Relaxed structures: AlAs0.375P0.625/GaAs0.375P0.625 on GaP(001)

Each layer is strained to the substrate's lattice, and an alloy is one quasirandom cell.

A superlattice of the two layers (Al24As22Ga24P26), relaxed in r2SCAN:
96
Lattice="7.6863 0 0 0 7.6863 0 0 0 33.6722" pbc="T T T"
Al 3.901 3.857 0.745
Al 7.629 3.88 0.697
Al 7.629 7.649 0.697
Al 3.901 7.672 0.745
As 1.907 3.859 2.116
P 5.781 3.858 2.15
As 1.907 7.67 2.116
P 5.781 7.671 2.15
Al 5.776 1.922 3.494
Al 5.803 5.765 3.541
Al 1.913 1.922 3.551
Al 1.881 5.765 3.597
As 3.858 1.922 4.974
As 7.672 1.922 4.989
As 3.856 5.765 4.985
P 7.672 5.765 4.977
Al 3.847 0 6.438
Al 3.847 3.843 6.438
Al 7.682 3.891 6.394
Al 7.682 7.638 6.394
P 1.907 3.857 7.781
P 5.779 3.857 7.781
P 1.907 7.672 7.781
P 5.779 7.672 7.781
Al 1.875 1.922 9.13
Al 5.81 1.922 9.117
Al 1.919 5.765 9.173
Al 5.767 5.765 9.161
As 3.851 1.922 10.536
P 7.677 1.922 10.533
P 3.852 5.765 10.53
P 7.678 5.765 10.535
Al 7.651 0 11.898
Al 7.651 3.843 11.898
Al 3.881 3.892 11.944
Al 3.881 7.637 11.944
As 1.908 3.859 13.346
P 5.781 3.858 13.322
As 1.908 7.671 13.346
P 5.781 7.671 13.322
Al 5.76 1.922 14.667
Al 5.819 5.765 14.714
Al 1.93 1.922 14.779
Al 1.864 5.765 14.826
As 3.882 1.922 16.192
As 7.651 1.922 16.165
As 3.878 5.765 16.162
P 7.647 5.765 16.189
Ga 3.901 3.86 17.634
Ga 7.63 3.877 17.585
Ga 3.901 7.669 17.634
Ga 7.63 7.652 17.585
As 1.907 3.86 18.999
P 5.782 3.859 19.024
As 1.907 7.67 18.999
P 5.782 7.671 19.024
Ga 1.913 1.922 20.42
Ga 5.777 1.922 20.356
Ga 5.806 5.765 20.405
Ga 1.878 5.765 20.47
As 3.859 1.922 21.832
As 7.672 1.922 21.847
As 3.857 5.765 21.844
P 7.671 5.765 21.835
Ga 7.68 3.894 23.243
Ga 7.68 7.635 23.243
Ga 3.848 0.001 23.29
Ga 3.848 3.842 23.29
P 1.906 3.857 24.619
P 5.779 3.857 24.62
P 1.906 7.672 24.619
P 5.779 7.672 24.62
Ga 5.812 1.922 25.944
Ga 1.871 1.922 25.956
Ga 1.92 5.765 26.002
Ga 5.767 5.765 25.989
P 3.853 5.765 27.35
As 3.851 1.922 27.353
P 7.676 1.922 27.35
P 7.677 5.765 27.352
Ga 7.65 0 28.703
Ga 7.65 3.843 28.703
Ga 3.882 3.895 28.751
Ga 3.882 7.635 28.751
As 1.908 3.858 30.144
P 5.781 3.858 30.115
As 1.908 7.671 30.144
P 5.781 7.672 30.115
Ga 5.762 1.922 31.448
Ga 5.817 5.765 31.494
Ga 1.929 1.922 31.566
Ga 1.865 5.765 31.613
As 3.88 5.765 32.949
As 3.886 1.922 32.972
As 7.648 1.922 32.953
P 7.644 5.765 32.969
